Relaxed structures: amorphous SiO2/HfO2 with an oxide layer of 75% Gd and 25% Y

Each slab has the added oxide between SiO2 below and HfO2 above. Learned potentials melted, quenched and relaxed it. DFT then relaxed only its middle, for up to 12 steps.

A slab (Gd6Hf24O108Si24Y2), relaxed in r2SCAN:
164
Lattice="10.5 0 0 0 10.5 0 0 0 29" pbc="T T F"
O 7.79 6.24 5.212
O 10.41 6.859 5.202
O 4.939 6.402 5.263
O 6.233 4.165 5.437
O 9.533 4.225 5.542
O 2.525 7.428 5.587
O 0.733 9.463 5.573
O 2.498 0.951 5.752
O 7.831 2.153 5.834
Si 6.339 5.727 5.767
Si 9.263 5.832 5.794
O 10.414 1.648 5.858
Si 0.988 7.881 5.922
O 5.089 1.95 5.996
Si 1.001 0.464 6.2
Si 6.422 2.822 6.304
Si 9.294 2.764 6.268
Si 3.802 6.824 6.379
Si 3.625 1.691 6.663
O 2.949 3.075 7.15
O 4.55 7.909 7.344
O 3.467 5.588 7.412
O 6.349 5.993 7.374
O 9.305 6.053 7.419
O 0.857 7.606 7.525
O 0.977 0.293 7.806
O 1.061 4.887 7.761
O 7.126 8.416 7.849
O 3.947 0.714 7.897
O 9.174 3.035 7.891
O 6.599 3.22 7.891
Si 2.572 4.368 8.024
Si 5.906 7.375 8.079
Si 0.24 6.236 8.154
O 9.079 9.995 8.537
O 6.504 0.295 8.642
Si 7.905 3.385 8.868
Si 7.565 9.588 8.868
Si 4.953 0.486 9.139
Si 0.042 10.483 9.056
O 2.867 4.032 9.553
O 5.464 6.874 9.586
O 7.894 4.758 9.657
O 10.456 6.565 9.703
O 4.517 9.536 9.769
O 10.459 1.329 9.951
O 0.766 9.46 10.083
O 8.098 2.348 10.173
O 4.764 1.546 10.387
O 7.497 8.967 10.35
Si 9.293 1.629 11.016
Si 2.729 4.464 11.087
Si 5.192 6.499 11.123
O 1.382 5.295 11.332
Si 0.293 6.46 11.272
O 4.092 5.304 11.415
Si 4.418 9.361 11.356
Si 1.257 9.294 11.609
Gd 7.704 4.307 11.777
O 2.871 9.709 11.804
O 8.74 0.457 11.922
O 6.571 6.248 11.938
O 1.102 7.722 11.857
O 4.646 7.858 11.86
Si 5.238 1.554 12.007
O 10.004 2.785 12.049
O 2.282 3.155 11.972
O 6.318 2.7 12.183
O 9.44 6.264 12.175
Gd 7.892 8.162 12.211
O 5.428 10.357 12.161
O 0.654 10.138 12.819
Si 0.915 3.137 12.879
O 4.183 1.755 13.247
O 0.721 4.415 13.813
Gd 2.607 0.365 13.86
O 1.131 1.978 14.042
O 8.275 4.317 13.973
Gd 9.312 0.696 14.084
O 8.079 9.16 14.2
Hf 9.764 5.646 14.597
O 10.408 7.483 14.601
O 7.303 1.692 14.675
Si 7.96 3.12 15.106
O 9.518 2.675 15.445
Gd 4.872 2.601 15.496
Hf 9.066 8.392 15.691
O 3.513 0.627 15.751
O 2.973 3.725 15.795
O 8.379 6.47 15.936
O 10.168 10.115 15.875
Hf 1.09 3.157 15.962
O 6.783 3.799 15.98
O 0.219 5.014 16.213
O 1.291 1.5 17.284
O 5.077 1.692 17.527
O 8.543 9.092 17.619
Hf 3.325 0.328 17.701
Gd 7.042 5.298 17.734
O 8.667 1.233 17.841
O 4.862 9.508 17.783
Hf 10.328 0.109 17.897
Y 6.75 0.271 17.93
O 1.404 3.866 17.944
O 8.742 3.879 17.889
O 5.008 4.356 17.851
Y 3.088 5.26 17.919
O 1.71 9.515 17.856
Hf 10.272 5.171 18.229
O 1.147 6.613 18.375
O 6.519 7.241 18.71
O 8.898 6.373 18.921
O 3.523 7.084 19.011
O 3.271 1.619 19.27
Hf 5.093 2.947 19.309
Hf 8.558 2.611 19.402
Hf 8.334 8.143 19.388
Hf 1.739 8.218 19.363
Hf 5.007 8.317 19.39
O 6.738 1.693 19.53
Hf 1.547 2.607 19.485
O 10.41 1.452 19.58
O 10.27 9.146 19.66
O 6.81 4.16 19.829
O 3.255 4.109 19.858
O 10.348 4.067 19.931
O 3.297 9.47 19.926
O 6.799 9.475 19.873
O 1.55 2.958 21.502
O 5.048 2.957 21.502
O 8.549 2.957 21.503
O 1.547 8.207 21.503
O 5.049 8.207 21.505
O 8.549 8.207 21.505
O 1.55 0.233 21.698
O 5.052 0.232 21.698
O 8.549 0.231 21.703
O 1.552 5.483 21.695
O 5.049 5.482 21.698
O 8.55 5.481 21.702
Hf 3.3 4.368 21.987
Hf 6.798 4.369 21.987
Hf 10.301 4.369 21.986
Hf 3.3 9.619 21.987
Hf 6.799 9.618 21.992
Hf 10.3 9.618 21.99
Hf 1.551 1.705 23.085
Hf 5.05 1.703 23.085
Hf 8.55 1.704 23.087
Hf 1.551 6.953 23.085
Hf 5.049 6.953 23.088
Hf 8.551 6.953 23.088
O 3.301 0.556 23.512
O 6.799 0.556 23.516
O 10.3 0.556 23.512
O 3.299 2.996 23.458
O 6.796 2.995 23.457
O 10.3 2.995 23.456
O 3.3 5.806 23.514
O 6.798 5.806 23.512
O 10.303 5.803 23.511
O 3.296 8.246 23.457
O 6.799 8.246 23.463
O 10.3 8.243 23.46

A slab (Gd6Hf24O108Si24Y2), relaxed in r2SCAN:
164
Lattice="10.5 0 0 0 10.5 0 0 0 29" pbc="T T F"
O 7.074 5.351 5.137
O 8.519 3.264 5.208
O 4.987 6.878 5.297
O 9.658 9.838 5.329
O 0.181 1.954 5.477
O 0.359 4.674 5.489
O 10.15 7.222 5.5
O 5.812 2.971 5.575
O 3.707 4.437 5.612
O 2.232 6.563 5.567
O 7.643 7.976 5.578
Si 7.146 3.866 5.806
Si 6.57 6.749 5.788
Si 9.993 3.36 5.9
Si 3.713 6.039 5.96
Si 9.18 8.419 6.005
Si 0.029 0.477 6.128
Si 0.732 6.16 6.069
O 3.584 1.677 6.22
Si 4.358 3.107 6.309
O 1.559 10.446 6.337
Si 2.772 0.63 7.179
O 7.267 3.893 7.43
O 6.54 6.491 7.376
O 9.819 3.483 7.511
O 9.779 0.637 7.573
O 3.912 6.239 7.564
O 9.44 8.628 7.624
O 0.684 6.24 7.699
O 3.672 9.899 7.78
O 4.418 3.445 7.879
O 2.139 1.494 8.407
Si 8.556 4.02 8.385
Si 5.299 6.483 8.388
Si 9.726 9.904 8.649
O 8.817 5.601 8.708
O 6.195 10.283 8.818
O 5.049 7.942 9.017
Si 4.755 9.526 8.954
Si 10.349 5.998 9.063
Si 4.466 3.979 9.389
O 0.681 9.979 9.354
O 5.437 5.302 9.476
Si 1.352 0.931 9.743
O 8.531 3.299 9.804
O 2.968 4.498 9.764
O 8.63 10.084 9.782
O 0.064 7.258 10.036
O 0.228 2.01 10.072
O 0.363 4.638 10.129
Si 7.079 10.293 10.206
O 5.006 2.822 10.331
O 4.256 10.048 10.395
Si 9.881 3.201 10.696
O 6.983 1.185 11.009
Si 1.942 4.64 10.992
O 2.358 8.504 11.018
O 2.133 0.669 11.13
O 6.66 8.99 11.064
Si 1.048 7.588 11.293
Si 3.091 9.908 11.503
Si 5.969 2.368 11.579
O 1.886 6.168 11.559
O 2.131 3.574 12.1
O 6.751 3.639 12.149
O 9.676 3.23 12.232
Si 6.581 8.262 12.518
O 0.416 8.067 12.65
O 5.04 1.671 12.688
O 7.884 7.297 12.672
O 5.335 7.215 12.816
O 3.494 9.663 13.035
Gd 3.168 7.324 13.385
Gd 6.749 5.341 13.479
O 6.62 9.465 13.614
Gd 9.162 2.4 14.185
Gd 2.967 3.261 14.19
Gd 9.295 8.222 14.194
Hf 5.418 0.534 14.347
O 2.555 5.472 14.443
O 0.811 2.545 14.794
O 8.238 4.244 14.817
O 3.656 1.278 14.87
O 5.361 4.284 14.889
O 6.873 1.752 15.047
O 10.355 6.681 15.259
O 0.205 9.824 15.347
O 7.586 6.808 15.381
O 2.578 7.896 15.38
Gd 2.57 10.11 15.724
O 4.886 9.679 15.808
O 8.236 9.54 15.889
Hf 1.702 6.212 16.09
Hf 6.533 3.418 16.214
Hf 8.983 5.602 16.252
O 9.507 1.46 16.378
Y 6.445 8.377 16.442
Si 9.562 10.34 16.382
O 2.716 3.409 16.543
Hf 0.874 2.644 16.796
O 0.261 4.622 16.808
O 8.184 4.028 17.325
O 1.905 0.893 17.462
O 5.412 2.442 17.521
O 5.692 5.005 17.687
O 2.848 5.727 17.697
O 1.058 7.447 17.76
Hf 3.95 3.997 18.004
O 9.69 9.899 17.969
O 9.03 6.436 18.128
O 6.188 7.793 18.458
O 0.009 2.565 18.73
Hf 10.037 8.03 18.804
Hf 9.182 4.194 19.063
Hf 5.97 6.12 19.346
Hf 2.448 0.987 19.438
Y 5.975 1.319 19.382
O 3.437 2.682 19.364
Hf 9.352 0.984 19.475
O 8.027 2.511 19.451
Hf 1.997 6.374 19.47
O 0.608 5.043 19.82
O 4.073 5.389 19.834
O 7.658 10.428 19.849
O 4.088 10.496 19.804
O 7.588 5.116 19.945
O 0.651 0.108 19.974
O 0.779 7.795 20.195
O 2.371 1.15 21.545
O 5.876 1.146 21.544
O 9.374 1.149 21.548
O 2.371 6.4 21.547
O 5.876 6.397 21.542
O 9.377 6.398 21.542
O 2.374 3.871 21.741
O 5.874 3.869 21.735
O 9.375 3.869 21.744
O 2.373 9.122 21.744
O 5.875 9.118 21.738
O 9.373 9.121 21.738
Hf 0.625 4.986 22.03
Hf 4.124 4.985 22.026
Hf 7.625 4.984 22.024
Hf 0.622 10.236 22.03
Hf 4.125 10.234 22.027
Hf 7.624 10.236 22.029
Hf 2.374 2.398 23.13
Hf 5.874 2.399 23.128
Hf 9.373 2.398 23.134
Hf 2.373 7.649 23.132
Hf 5.875 7.647 23.128
Hf 9.373 7.647 23.128
O 0.624 1.104 23.505
O 4.123 1.102 23.499
O 7.624 1.103 23.504
O 0.622 6.353 23.505
O 4.126 6.351 23.5
O 7.625 6.353 23.498
O 0.625 3.546 23.558
O 4.125 3.544 23.553
O 7.62 3.546 23.555
O 0.621 8.796 23.556
O 4.125 8.793 23.554
O 7.623 8.795 23.555

A slab (Gd6Hf24O108Si24Y2), relaxed in r2SCAN:
164
Lattice="10.5 0 0 0 10.5 0 0 0 29" pbc="T T F"
O 1.726 0.815 5.16
O 8.563 4.352 5.213
O 8.873 7.211 5.293
O 9.904 9.843 5.281
O 4.494 1.259 5.359
O 7.326 1.817 5.484
O 9.898 2.016 5.518
O 2.766 3.223 5.541
Si 0.227 0.651 5.822
O 5.592 3.574 5.765
O 6.58 5.995 5.822
Si 2.967 1.622 5.852
Si 8.563 2.838 5.899
Si 8.208 5.837 5.869
Si 5.797 2.002 6.027
O 1.761 5.754 6.046
Si 9.53 8.482 6.108
Si 2.728 4.519 6.495
Si 5.654 4.928 6.63
O 0.451 7.987 6.662
O 4.114 5.325 6.756
Si 1.43 6.865 7.197
O 8.553 8.902 7.322
O 0.432 0.506 7.438
O 2.876 1.287 7.446
O 8.64 5.703 7.44
O 8.455 3.114 7.513
O 5.712 1.647 7.597
O 2.737 7.598 7.827
O 2.188 3.916 7.91
O 6.353 4.644 8.077
Si 7.969 4.474 8.287
Si 1.719 0.686 8.421
O 0.811 6.047 8.449
O 6.681 10.021 8.74
Si 8.082 9.222 8.819
O 2.423 9.859 8.923
Si 5.98 0.959 9.043
Si 1.728 4.861 9.162
Si 3.021 8.419 9.198
O 7.433 7.796 9.381
O 4.609 8.438 9.554
O 4.541 0.973 9.828
O 1.103 1.361 9.753
O 9.22 9.692 9.789
O 8.356 4.512 9.866
O 3.102 5.29 9.914
O 7.011 1.592 10.118
O 5.563 6.156 10.065
Si 5.972 7.696 10.102
O 0.828 4.12 10.265
O 2.155 8.044 10.572
Si 4.367 5.476 10.908
Si 0.271 1.103 11.134
O 9.227 1.493 11.169
Si 8.689 5.048 11.348
Si 4.325 0.883 11.446
O 5.118 4.114 11.402
Si 7.605 1.261 11.635
O 9.314 6.495 11.591
O 6.395 8.158 11.608
Gd 8.752 8.58 11.596
O 0.646 10.061 11.686
Si 1.994 9.129 11.792
O 3.349 10.051 11.768
Si 0.808 3.777 11.857
O 5.701 0.392 12.128
O 3.623 2.109 12.181
O 0.945 2.193 12.163
O 3.932 6.433 12.151
O 9.768 4.186 12.273
O 7.381 5.078 12.385
O 7.185 2.58 12.48
Si 6.248 3.878 12.566
O 8.022 10.489 12.644
O 1.965 4.539 12.683
Gd 4.931 8.772 13.073
O 2.104 8.381 13.233
O 9.32 8.35 13.732
Hf 2.611 6.274 13.774
Hf 3.544 3.144 13.9
O 5.391 3.848 13.929
Gd 9.003 6.095 14.098
O 4.24 7.131 14.631
Hf 8.254 9.969 14.592
O 0.799 6.57 14.741
O 6.408 8.957 14.728
O 10.086 0.298 15.057
O 3.812 1.753 15.122
O 2.807 4.711 15.055
O 7.172 6.227 15.35
O 7.587 1.15 15.437
Gd 0.597 8.883 15.41
O 9.468 4.45 15.651
Hf 5.677 7.498 15.979
O 9.008 8.677 16.242
Gd 5.582 1.408 16.346
Gd 9.424 1.962 16.44
Y 1.028 5.022 16.422
O 4.314 9.069 16.514
O 6.671 3.305 17.167
Y 8.001 5.157 17.175
O 0.774 3.041 17.362
O 1.625 9.658 17.411
O 1.736 6.886 17.534
O 6.678 10.178 17.63
O 4.605 6.702 17.725
O 7.111 7.279 17.696
Hf 3.176 8.322 17.9
Hf 8.323 9.068 18.041
O 9.53 0.286 18.099
O 9.943 5.576 18.19
O 5.067 1.676 18.587
O 8.808 3.158 18.698
Hf 6.691 3.039 19.106
O 9.873 8.406 19.145
Hf 0.644 10.164 19.109
Hf 0.286 3.31 19.23
Hf 0.609 6.768 19.243
Hf 5.871 7.017 19.253
O 4.551 8.725 19.328
Hf 5.7 10.441 19.329
O 6.746 5.095 19.556
O 1.272 1.523 19.686
O 1.866 8.477 19.734
O 1.477 4.936 19.754
O 7.067 8.638 19.794
O 7.195 1.275 19.872
O 0.5 3.246 21.388
O 5.75 3.246 21.394
O 0.498 6.748 21.39
O 5.747 6.749 21.395
O 0.497 10.246 21.389
O 5.746 10.247 21.395
O 3.028 3.247 21.588
O 8.277 3.248 21.592
O 3.026 6.747 21.589
O 8.275 6.75 21.593
O 3.025 10.247 21.589
O 8.274 10.248 21.592
Hf 1.914 1.498 21.872
Hf 7.163 1.498 21.88
Hf 1.915 4.995 21.873
Hf 7.165 4.998 21.878
Hf 1.913 8.497 21.873
Hf 7.161 8.498 21.882
Hf 4.5 3.246 22.979
Hf 9.752 3.247 22.976
Hf 4.498 6.746 22.979
Hf 9.751 6.748 22.976
Hf 4.497 10.247 22.979
Hf 9.751 10.247 22.976
O 0.545 1.498 23.344
O 0.546 4.995 23.344
O 5.795 4.996 23.349
O 0.546 8.498 23.347
O 3.353 1.498 23.402
O 5.794 1.497 23.352
O 8.605 1.498 23.405
O 3.354 4.997 23.403
O 8.607 5 23.404
O 3.353 8.497 23.401
O 5.793 8.497 23.354
O 8.606 8.499 23.405

A slab (Gd6Hf24O108Si24Y2), relaxed in r2SCAN:
164
Lattice="10.5 0 0 0 10.5 0 0 0 29" pbc="T T F"
O 9.453 1.031 5.175
O 2.692 1.472 5.187
O 0.976 9.902 5.167
O 3.265 4.152 5.41
O 4.354 6.725 5.433
O 9.105 8.671 5.374
O 3.424 9.337 5.36
O 8.498 3.562 5.557
Si 9.963 10.041 5.686
O 0.69 3.065 5.805
O 5.934 4.643 5.845
Si 2.359 10.477 5.782
Si 2.338 2.895 5.938
O 8.193 6.123 5.901
Si 9.647 2.476 5.97
Si 4.397 5.188 6.048
Si 4.208 8.184 6.18
Si 7.524 4.675 6.285
Si 8.807 7.499 6.507
O 5.645 8.907 6.459
O 9.979 10.101 7.309
O 2.252 0.192 7.414
O 10.143 7.243 7.37
O 9.347 2.107 7.533
O 2.799 2.696 7.494
O 3.351 7.867 7.533
O 3.961 5.355 7.616
O 7.769 8.031 7.614
Si 6.704 9.219 7.644
O 7.481 0.161 7.66
O 7.533 4.379 7.871
Si 9.003 0.622 8.09
Si 2.952 1.328 8.359
Si 3.072 6.487 8.369
O 1.5 6.109 8.502
O 4.458 0.77 8.622
Si 0.414 7.403 8.812
O 5.963 9.181 9.072
O 0.981 8.949 9.254
Si 7.875 4.236 9.464
O 9.655 0.461 9.59
O 1.929 1.083 9.647
O 9.482 4.577 9.784
Si 4.863 10.121 9.764
O 3.589 6.385 9.876
O 6.962 5.47 10.028
Si 0.764 10.407 10.021
O 7.674 2.787 10.116
O 10.056 7.158 10.153
O 3.765 9.054 10.371
O 1.442 5.018 10.933
O 5.415 0.363 11.09
Si 10.379 4.606 11.137
Si 2.93 5.645 11.181
Si 6.775 6.249 11.428
Gd 8.924 1.627 11.532
O 5.431 7.146 11.516
O 0.544 0.125 11.601
O 7.912 7.404 11.593
Si 4.081 8.006 11.62
O 3.746 4.414 11.72
Si 9.51 7.214 11.71
O 10.499 3.133 11.807
O 2.865 7.022 12.099
O 9.81 5.674 12.235
Gd 2.354 2.94 12.476
Si 4.793 0.171 12.598
O 6.995 5.137 12.553
O 10.102 8.24 12.745
O 3.469 1.061 12.859
O 4.331 9.056 12.86
O 9.112 1.023 13.575
O 5.669 3.02 13.572
O 5.878 0.304 13.734
Y 0.073 10.005 13.822
Si 6.353 4.428 13.897
O 2.764 3.475 14.442
O 5.394 5.602 14.475
O 7.669 4.076 14.833
Gd 4.431 1.926 14.947
Gd 5.67 8.799 14.947
Y 9.152 5.677 15.423
O 7.825 7.801 15.445
Gd 8.623 2.003 15.562
Gd 3.672 5.265 15.687
O 0.116 0.267 15.852
O 10.12 3.715 15.933
O 0.25 7.025 15.913
O 7.602 10.392 16.02
O 4.821 10.479 16.133
O 4.807 3.49 16.375
O 4.635 7.495 16.358
Si 8.065 8.952 16.542
O 9.363 8.904 17.511
O 9.314 5.562 17.645
O 9.429 1.87 17.71
Hf 0.3 0.249 17.824
O 1.453 2.017 17.825
O 6.817 2.051 17.767
O 1.44 5.361 17.8
O 6.891 8.733 17.751
Hf 5.636 0.23 17.897
Hf 0.095 3.699 17.865
O 4.133 5.422 17.886
Hf 0.253 7.141 17.859
O 1.412 8.933 17.888
O 6.595 5.452 18.015
Hf 5.299 7.16 18.214
Hf 5.395 3.68 18.264
O 4.348 1.604 18.479
O 4.468 9.271 18.658
Hf 8.13 1.929 19.336
O 9.371 0.102 19.438
Hf 2.673 2.085 19.43
O 9.205 3.726 19.386
Hf 2.735 5.41 19.393
Hf 8.083 5.492 19.352
Hf 2.704 8.814 19.429
O 9.266 7.238 19.473
Hf 8.18 8.921 19.479
O 3.886 7.103 19.646
O 3.915 3.735 19.659
O 1.767 0.209 19.782
O 6.796 0.171 19.76
O 1.397 3.704 19.836
O 1.425 7.14 19.798
O 6.75 3.619 19.878
O 6.729 7.256 19.875
O 2.635 1.939 21.499
O 7.886 1.938 21.501
O 2.635 5.433 21.497
O 7.884 5.435 21.502
O 2.633 8.938 21.495
O 7.882 8.936 21.5
O 0.107 1.941 21.695
O 5.357 1.934 21.689
O 0.105 5.437 21.693
O 5.356 5.431 21.694
O 0.105 8.938 21.695
O 5.355 8.932 21.691
Hf 1.221 0.189 21.981
Hf 6.472 0.184 21.982
Hf 1.224 3.689 21.983
Hf 6.475 3.683 21.982
Hf 1.22 7.186 21.979
Hf 6.471 7.182 21.983
Hf 3.889 1.932 23.083
Hf 9.138 1.938 23.086
Hf 3.886 5.43 23.083
Hf 9.137 5.435 23.086
Hf 3.884 8.932 23.08
Hf 9.134 8.935 23.085
O 2.591 0.184 23.454
O 5.033 0.183 23.504
O 7.84 0.186 23.457
O 10.282 0.188 23.507
O 2.594 3.687 23.459
O 5.036 3.679 23.508
O 7.843 3.686 23.459
O 10.286 3.689 23.512
O 2.59 7.188 23.45
O 5.031 7.181 23.506
O 7.839 7.189 23.457
O 10.282 7.185 23.508

A slab (Gd6Hf24O108Si24Y2), relaxed in r2SCAN:
164
Lattice="10.5 0 0 0 10.5 0 0 0 29" pbc="T T F"
O 9.097 1.572 5.1
O 8.231 4.339 5.189
O 7.171 6.848 5.19
O 8.261 9.441 5.246
O 0.413 10.182 5.489
Si 9.341 0.075 5.751
O 3.192 10.084 5.841
Si 8.939 3.014 5.892
O 5.529 4.785 5.861
Si 7.1 5.345 5.87
Si 7.196 8.347 5.878
O 5.653 8.899 5.896
O 5.599 0.946 6.074
O 2.897 3.779 6.313
O 10.487 3.394 6.403
Si 4.717 10.113 6.461
Si 1.708 10.411 6.473
O 1.726 1.472 6.912
O 7.702 2.66 6.916
Si 4.393 4.19 6.919
Si 1.526 3.075 6.977
Si 6.295 1.896 7.213
O 9.164 0.213 7.369
O 7.541 5.536 7.43
O 7.702 8.119 7.407
O 5.116 2.912 7.615
O 1.435 9.415 7.729
O 4.487 10.1 8.07
O 4.138 5.215 8.152
O 6.744 0.899 8.404
Si 7.386 6.855 8.374
O 1.603 3.578 8.51
Si 8.28 0.438 8.689
O 5.848 6.997 8.873
O 8.899 1.871 9.193
Si 1.517 9.079 9.29
Si 4.827 5.871 9.45
O 1.288 7.491 9.478
O 8.358 6.705 9.641
Si 4.298 10.299 9.645
O 3.845 1.307 9.949
Si 1.021 3.747 10.016
O 2.998 9.333 9.964
O 8.542 9.981 9.979
O 0.561 10.079 10.107
O 3.703 6.637 10.304
O 9.931 3.835 10.368
O 5.6 4.778 10.358
Si 8.907 2.607 10.614
O 1.624 5.098 10.619
Si 2.096 6.614 10.604
O 1.508 2.405 10.731
O 5.361 9.76 10.766
Si 9.78 10.357 11.058
Si 2.933 1.831 11.226
O 7.484 3.117 11.179
Si 8.295 6.832 11.279
O 9.463 1.403 11.614
Si 6.532 4.366 11.626
O 7.365 8.136 11.555
O 3.717 3.112 11.805
O 7.483 5.606 11.967
O 9.719 6.826 11.953
O 1.958 7.38 12.005
Si 6.367 9.29 12.026
O 2.626 0.642 12.222
Gd 3.257 9.157 12.405
O 10.005 9.625 12.462
O 7.113 10.496 12.758
O 5.741 4.09 13.031
O 5.298 8.627 13.091
Si 4.296 3.264 13.317
Y 0.322 7.73 13.496
O 4.627 1.817 13.884
Gd 8.758 0.305 14.068
O 3.298 4.172 14.194
O 2.322 8.682 14.29
O 9.28 8.578 14.761
O 7.751 2.173 15.046
Gd 5.359 8.04 15.246
Gd 5.788 1.076 15.471
O 7.134 9.567 15.543
O 7.359 6.884 15.635
Gd 7.098 4.207 15.84
O 1.137 6.807 15.795
Y 2.592 5.065 15.931
Si 8.148 8.299 15.86
O 4.276 6.406 16.165
Hf 2.017 8.684 16.224
O 4.283 9.757 16.155
O 0.583 9.996 16.239
O 5.318 3.077 16.308
O 8.742 8.391 17.387
O 8.708 4.387 17.496
O 0.915 4.462 17.732
Gd 10.111 6.379 17.796
O 6.063 1.035 17.911
O 8.839 1.226 17.865
O 3.54 4.61 17.913
O 6.113 4.857 17.935
O 3.332 8.181 17.881
O 5.919 8.151 17.912
O 3.587 1.226 17.973
O 0.815 1.346 18.044
O 0.799 8.276 18.023
Hf 10.145 10.092 18.087
Hf 4.744 2.893 18.246
Hf 4.704 6.414 18.225
Hf 4.643 9.927 18.229
Hf 9.975 2.902 18.297
O 8.458 6.468 19.321
Hf 7.426 1.115 19.401
Hf 7.421 4.726 19.435
Hf 7.336 8.183 19.398
Hf 2.185 1.213 19.488
Hf 2.107 4.655 19.465
Hf 2.092 8.14 19.531
O 8.511 9.838 19.497
O 3.242 2.962 19.748
O 8.517 2.97 19.686
O 3.267 6.408 19.66
O 3.233 9.91 19.691
O 6.016 2.931 19.83
O 0.752 6.36 19.829
O 0.696 3.038 19.937
O 5.987 6.453 19.924
O 5.991 9.906 19.89
O 0.719 9.995 19.88
O 1.878 1.188 21.547
O 1.881 4.692 21.548
O 7.13 1.196 21.553
O 7.131 4.686 21.553
O 1.88 8.19 21.552
O 7.13 8.19 21.552
O 4.603 1.192 21.743
O 9.851 1.19 21.742
O 4.603 4.689 21.746
O 9.853 4.692 21.744
O 4.604 8.19 21.747
O 9.851 8.191 21.746
Hf 0.467 2.941 22.029
Hf 5.72 2.941 22.039
Hf 0.468 6.442 22.034
Hf 5.717 6.439 22.036
Hf 0.468 9.941 22.032
Hf 5.717 9.942 22.034
Hf 3.131 1.189 23.132
Hf 8.383 1.19 23.137
Hf 3.131 4.688 23.135
Hf 8.383 4.689 23.137
Hf 3.132 8.189 23.136
Hf 8.382 8.19 23.136
O 1.837 2.941 23.502
O 7.088 2.943 23.516
O 1.837 6.441 23.509
O 7.088 6.442 23.509
O 1.837 9.944 23.507
O 7.087 9.944 23.507
O 4.278 2.938 23.561
O 9.531 2.939 23.558
O 4.279 6.439 23.561
O 9.529 6.44 23.56
O 4.278 9.94 23.558
O 9.529 9.941 23.56

A slab (Gd6Hf24O108Si24Y2), relaxed in r2SCAN:
164
Lattice="10.5 0 0 0 10.5 0 0 0 29" pbc="T T F"
O 8.393 4.509 5.113
O 8.244 7.063 5.103
O 7.973 9.884 5.187
O 0.347 5.81 5.324
O 7.394 2.097 5.455
O 5.726 4.216 5.588
O 3.001 4.612 5.617
Si 9.213 5.822 5.639
O 9.852 1.128 5.791
Si 7.237 3.66 5.891
Si 8.273 8.459 5.944
Si 8.248 0.815 5.963
O 0.649 3.451 6.034
Si 1.443 4.853 6.127
O 4.195 2.248 6.224
Si 4.308 3.884 6.311
O 9.821 8.393 6.381
Si 0.405 1.994 6.671
O 1.873 1.411 6.922
O 1.326 9.439 7.191
Si 3.43 1.327 7.311
O 9.158 5.789 7.266
O 7.431 8.527 7.359
O 3.8 10.243 7.416
O 7.784 0.582 7.517
O 7.485 3.846 7.504
O 1.698 5.361 7.658
Si 0.031 8.687 7.783
O 4.382 4.26 7.915
O 3.086 7.684 7.978
Si 2.68 9.255 8.039
O 10.147 2.132 8.066
Si 8.338 4.94 8.362
Si 7.905 9.722 8.398
Si 1.965 6.646 8.597
O 0.535 7.417 8.654
O 9.495 9.501 8.727
O 3.798 1.893 8.783
Si 4.348 3.346 9.256
O 7.464 5.922 9.275
O 9.282 4.136 9.403
Si 9.884 2.63 9.572
O 6.905 9.733 9.633
O 2.405 9.771 9.551
O 5.768 3.24 10.013
O 3.354 4.164 10.2
O 2.135 6.358 10.189
O 0.78 2.72 10.375
O 8.907 1.698 10.506
O 4.491 8.966 10.789
Si 6.087 9.06 10.849
Si 7.441 6.201 10.875
O 6.481 7.504 11.021
Si 3.115 9.862 11.066
Si 2.805 5.231 11.25
Gd 0.287 7.707 11.411
O 3.754 0.723 11.636
Si 5.966 3.612 11.607
O 8.833 6.455 11.589
O 6.448 5.178 11.663
Si 0.861 3.05 11.979
O 1.561 4.529 12.039
O 1.942 9.208 11.963
Si 8.59 2.033 12.113
O 7.199 2.791 12.184
O 6.635 9.667 12.227
O 3.672 6.042 12.324
O 4.614 3.362 12.389
O 9.818 3.033 12.543
O 9.459 9.091 12.487
O 1.685 1.968 12.788
O 8.376 0.765 13.081
Si 8.058 9.664 13.083
O 0.642 6.779 13.228
Hf 3.646 1.846 13.318
Gd 5.546 7.1 13.353
Gd 0.904 10.139 14.047
Gd 2.357 6.046 14.295
Gd 9.141 6.765 14.32
O 7.657 8.588 14.261
O 3.07 0.234 14.409
O 6.707 5.913 14.625
O 3.929 7.857 14.607
O 4.962 2.232 14.817
O 2.353 3.911 14.789
O 10.362 1.112 14.898
O 5.844 10.083 15.221
O 9.286 4.91 15.298
O 0.032 8.388 15.312
Y 10.47 2.997 15.729
Hf 3.981 9.56 15.777
O 7.644 2.915 15.889
Hf 6.391 1.392 16.086
O 8.101 0.009 16.328
Hf 7.404 4.861 16.271
Gd 3.573 3.152 16.416
O 1.89 6.73 16.417
Hf 7.07 8.73 16.473
Si 0.963 8.114 16.595
O 7.987 6.974 16.676
O 2.076 9.303 16.705
O 1.769 2.01 16.855
O 4.527 1.01 17.056
O 5.567 4.354 17.123
O 5.167 8.542 17.174
O 0.392 4.379 17.508
O 9.625 2.04 17.882
O 0.107 7.609 17.875
Hf 8.581 0.341 18.207
O 6.796 1.152 18.162
O 3.107 4.658 18.163
O 8.196 5.011 18.264
Hf 1.459 5.862 18.265
O 8.006 8.89 18.348
Hf 1.333 1.159 18.519
Hf 8.776 7.016 18.882
Hf 9.675 3.807 18.973
Hf 4.863 4.662 19.032
O 2.974 0.188 19.059
Hf 4.903 0.882 19.103
Y 4.051 8.202 19.172
O 10.449 10.31 19.17
O 5.322 2.78 19.539
O 5.391 6.465 19.478
O 10.362 5.757 19.618
O 0.914 2.669 19.698
O 2.236 6.935 19.758
O 5.564 9.713 19.853
O 7.714 6.984 20.591
O 9.903 8.101 20.744
O 9.307 3.843 20.96
O 4.257 4.475 21.127
O 6.888 1.094 21.236
O 6.785 4.541 21.246
Hf 0.182 10.005 21.201
O 4.274 1.096 21.287
O 9.595 1.198 21.265
O 4.324 7.945 21.251
O 1.503 4.568 21.47
Hf 0.833 6.564 21.453
Hf 5.765 2.822 21.623
Hf 0.432 2.766 21.73
Hf 5.871 6.355 21.653
O 1.575 0.909 21.794
O 1.597 8.513 22
Hf 5.671 10.035 21.965
Hf 8.446 7.777 22.324
O 6.47 8.303 22.454
Hf 8.357 4.469 22.648
O 9.749 6.201 22.66
Hf 8.225 1.155 22.801
Hf 3.051 4.571 22.772
O 9.185 9.676 22.763
Hf 3.15 1.291 22.933
Hf 3.291 7.918 22.909
O 7.119 2.908 23.131
O 4.398 2.892 23.163
O 7.319 6.143 23.15
O 4.476 6.183 23.172
O 2.021 6.326 23.214
O 9.594 2.825 23.282
O 1.92 2.901 23.335
O 3.852 9.873 23.358
O 6.609 0.212 23.541
